Relaxed structures from a DFT study of the aqueous equilibrium [Ni(H2O)6]²⁺ + C4H4O5²⁻ ⇌ [Ni(C4H4O5)(H2O)5] + H2O; ligand, in any protonation state: L-malate

They can include metastable forms and fragments. Learned potentials proposed many of the starting structures.

A dissolved species (4 C, 14 H, 1 Ni and 10 O atoms, triplet), relaxed in B3LYP-D4 in a continuum of water:
29
pbc="F F F"
Ni 1.185 -0.938 0.161
O -3.323 0.593 -0.878
C -2.446 1.654 -0.521
C -2.11 1.623 0.972
C -1.023 0.632 1.367
O -0.699 -0.248 0.506
O -0.486 0.743 2.499
C -1.181 1.613 -1.402
O -1.182 0.787 -2.359
O -0.237 2.394 -1.112
H -2.943 2.619 -0.733
H -3.025 1.387 1.541
H -1.789 2.619 1.31
O 1.889 0.995 -0.222
O 1.686 -0.703 2.179
O 3.119 -1.664 -0.257
O 0.646 -1.133 -1.852
O 0.615 -2.938 0.509
H 3.128 -2.557 -0.639
H -0.097 -3.004 1.168
H 1.401 -1.037 -2.453
H 1.154 1.568 -0.572
H 0.883 -0.193 2.501
H -2.916 0.185 -1.667
H 0.001 -0.424 -2.118
H 2.201 1.436 0.584
H 3.606 -1.112 -0.89
H 1.69 -1.54 2.669
H 0.252 -3.352 -0.291

A dissolved species (4 C, 10 H, 1 Ni and 8 O atoms, triplet), relaxed in B3LYP-D4 in a continuum of water:
23
pbc="F F F"
Ni -0.889 -0.225 0.222
O 0.18 0.541 -1.399
C 1.485 -0.062 -1.292
C 2.345 0.639 -0.239
C 1.821 0.69 1.201
O 0.605 0.381 1.455
O 2.618 1.068 2.083
C 1.274 -1.552 -0.964
O 0.181 -1.859 -0.377
O 2.177 -2.352 -1.257
H 1.989 0.006 -2.266
H 2.498 1.686 -0.555
H 3.343 0.177 -0.226
O -2.539 -0.799 -0.954
O -1.911 1.576 0.576
O -1.785 -1.231 1.828
H -1.454 -0.921 2.687
H -1.479 2.101 1.269
H -2.337 -1.59 -1.481
H -2.75 -1.131 1.876
H -2.831 1.474 0.869
H -2.801 -0.125 -1.602
H 0.261 1.508 -1.455

A dissolved species (4 C, 12 H, 1 Ni and 9 O atoms, triplet), relaxed in B3LYP-D4 in a continuum of water:
26
pbc="F F F"
Ni 0.258 -1.046 0.574
O -1.078 0.076 -0.551
C -0.414 0.759 -1.626
C -0.044 2.223 -1.269
C -1.05 2.94 -0.365
O -1.428 4.094 -0.645
O -1.416 2.29 0.682
C 0.882 0.014 -1.98
O 1.397 -0.714 -1.062
O 1.385 0.197 -3.102
H -1.082 0.752 -2.5
H 0.909 2.233 -0.715
H 0.102 2.784 -2.2
O 1.802 -2.038 1.572
O 0.723 0.716 1.648
O -0.449 -2.827 -0.311
O -1.069 -1.467 2.139
H -0.284 -3.624 0.219
H -1.213 -0.719 2.741
H 1.556 1.118 1.357
H 2.38 -2.538 0.973
H -1.432 0.793 0.057
H 1.499 -2.683 2.231
H -1.955 -1.729 1.84
H -0.005 -2.991 -1.159
H 0.027 1.388 1.449

A dissolved species (4 C, 14 H, 1 Ni and 10 O atoms, triplet), relaxed in B3LYP-D4 in a continuum of water:
29
pbc="F F F"
Ni 0.651 -1.295 0.246
O -2.561 1.762 -1.792
C -1.598 2.423 -0.981
C -1.835 2.143 0.506
C -1.294 0.81 1.005
O -0.956 -0.048 0.127
O -1.183 0.63 2.246
C -0.174 2.034 -1.426
O -0.075 1.345 -2.481
O 0.79 2.423 -0.714
H -1.687 3.515 -1.135
H -2.917 2.182 0.71
H -1.38 2.935 1.118
O 1.951 0.328 0.519
O 0.339 -1.51 2.299
O 2.337 -2.559 0.269
O 0.86 -1.102 -1.825
O -0.572 -2.981 -0.079
H 3.136 -2.11 0.591
H -0.282 -3.536 -0.822
H 1.779 -1.204 -2.114
H 1.592 1.139 0.067
H 1.138 -1.374 2.833
H -2.04 1.311 -2.486
H 0.579 -0.199 -2.134
H 2.033 0.57 1.455
H 2.235 -3.338 0.84
H -0.254 -0.717 2.471
H -0.612 -3.577 0.686

A dissolved species with 12 outer waters (4 C, 38 H, 1 Ni and 22 O atoms, triplet), relaxed in B3LYP-D4 in a continuum of water:
65
pbc="F F F"
Ni -0.417 -0.891 0.527
O -3.597 1.833 -1.812
C -2.63 2.658 -1.17
C -2.825 2.626 0.344
C -2.315 1.357 1.007
O -1.931 0.431 0.235
O -2.271 1.297 2.269
C -1.214 2.252 -1.616
O -1.131 1.464 -2.598
O -0.225 2.747 -1.004
H -2.759 3.704 -1.507
H -3.896 2.744 0.573
H -2.318 3.48 0.814
O 0.821 0.803 0.759
O -0.825 -0.932 2.595
O 1.12 -2.263 0.757
O 0.131 -0.812 -1.521
O -1.784 -2.442 0.117
H 1.957 -1.835 1.055
H -1.416 -3.033 -0.583
H 1.109 -0.623 -1.528
H 0.531 1.46 0.092
H 0.031 -0.731 3.054
H -3.144 1.459 -2.591
H -0.293 -0.054 -1.982
H 0.679 1.262 1.618
H 0.948 -3.015 1.378
H -1.396 -0.119 2.675
H -1.962 -2.982 0.919
O -3.991 -1.118 -1.195
H -3.751 -0.173 -1.191
H -3.258 -1.551 -0.713
O 3.351 -0.775 1.29
H 4.202 -1.234 1.353
H 3.266 -0.491 0.345
O 1.632 -0.209 3.606
H 1.395 0.737 3.554
H 2.233 -0.355 2.847
O 0.93 1.52 -4.423
H 0.18 1.46 -3.783
H 1.139 0.6 -4.648
O -1.941 -3.397 2.686
H -1.644 -2.475 2.88
H -2.685 -3.587 3.277
O 0.225 4.333 1.187
H -0.006 3.802 0.385
H 1.073 4.751 0.974
O 0.581 -4.399 2.36
H -0.348 -4.179 2.606
H 1.072 -4.387 3.196
O 2.295 2.383 -2.13
H 2.017 2.133 -3.039
H 1.428 2.547 -1.688
O -0.584 -3.422 -2.123
H 0.182 -4.001 -1.989
H -0.22 -2.508 -2.082
O 2.774 -0.201 -1.346
H 2.696 0.756 -1.595
H 3.343 -0.614 -2.036
O 0.293 2.298 3.048
H 0.345 3.102 2.473
H -0.648 2.035 2.99
O 4.337 -1.374 -3.306
H 5.194 -1.686 -2.973
H 3.919 -2.167 -3.678

A dissolved species with 12 outer waters (4 C, 34 H, 1 Ni and 20 O atoms, triplet), relaxed in B3LYP-D4 in a continuum of water:
59
pbc="F F F"
Ni -0.715 0.089 -0.754
O 0.523 1.1 -2.101
C 1.644 0.241 -2.344
C 2.659 0.282 -1.194
C 2.157 -0.091 0.195
O 0.915 -0.024 0.476
O 3.009 -0.417 1.059
C 1.116 -1.188 -2.533
O 0.059 -1.485 -1.861
O 1.739 -1.979 -3.252
H 2.148 0.553 -3.27
H 3.057 1.307 -1.111
H 3.514 -0.361 -1.444
O -2.458 0.099 -1.963
O -1.383 1.887 0.109
O -1.858 -1.024 0.622
H -1.451 -1.145 1.524
H -0.903 2.036 0.962
H -2.582 -0.834 -2.273
H -2.696 -0.531 0.756
H -2.327 1.788 0.342
H -2.258 0.627 -2.776
H 0.834 2.011 -1.785
O -3.963 0.744 0.252
H -3.766 0.565 -0.693
H -4.925 0.815 0.33
O 4.611 1.836 1.393
H 4.995 1.849 2.283
H 4.171 0.959 1.317
O -2.437 -3.615 -0.083
H -2.335 -2.687 0.239
H -3.143 -4.006 0.452
O -2.349 -2.548 -2.687
H -1.391 -2.36 -2.576
H -2.567 -3.037 -1.865
O 1.337 3.449 -1.33
H 1.716 3.446 -0.407
H 0.597 4.075 -1.298
O 2.335 3.452 1.181
H 3.151 2.906 1.272
H 1.646 2.968 1.689
O -0.772 -1.509 3.043
H -1.271 -2.224 3.468
H 0.115 -1.908 2.81
O -1.403 1.47 -4.06
H -1.625 2.408 -4.161
H -0.596 1.454 -3.499
O 1.549 -2.597 2.233
H 2.106 -1.845 1.938
H 1.187 -2.984 1.397
O 0.417 -3.635 -0.078
H 0.371 -2.901 -0.728
H -0.527 -3.85 0.066
O 0.28 1.933 2.251
H -0.044 1.642 3.137
H 0.583 1.107 1.81
O -0.599 0.769 4.579
H -0.696 -0.091 4.1
H -1.5 1.013 4.841
